Relaxed crystal structures

PtGe (P63/mmc), relaxed in r2SCAN:
{"group": "P6_3/mmc", "cell": {"a": 3.835, "c": 5.379}, "sites": [["Pt", "2a", 0, 0, 0], ["Ge", "2c", "1/3", "2/3", 0.25]]}

PtGe (C2221), relaxed in r2SCAN:
{"group": "C222_1", "cell": {"a": 6.606, "b": 11.562, "c": 5.372}, "sites": [["Pt", "4b", 0, 0.0157, 0.25], ["Pt", "4b", 0, 0.3202, 0.25], ["Pt", "4b", 0, 0.6576, 0.25], ["Ge", "4a", 0.6646, 0, 0], ["Ge", "8c", 0.1644, 0.1661, 0.9713]]}

PtGe (Cmc21), relaxed in r2SCAN:
{"group": "Cmc2_1", "cell": {"a": 11.421, "b": 6.689, "c": 5.37}, "sites": [["Pt", "4a", 0, 0.0253, 0.25], ["Pt", "8b", 0.3358, 0.981, 0.2521], ["Ge", "4a", 0, 0.6711, 0.0313], ["Ge", "8b", 0.3336, 0.6701, 0.9825]]}
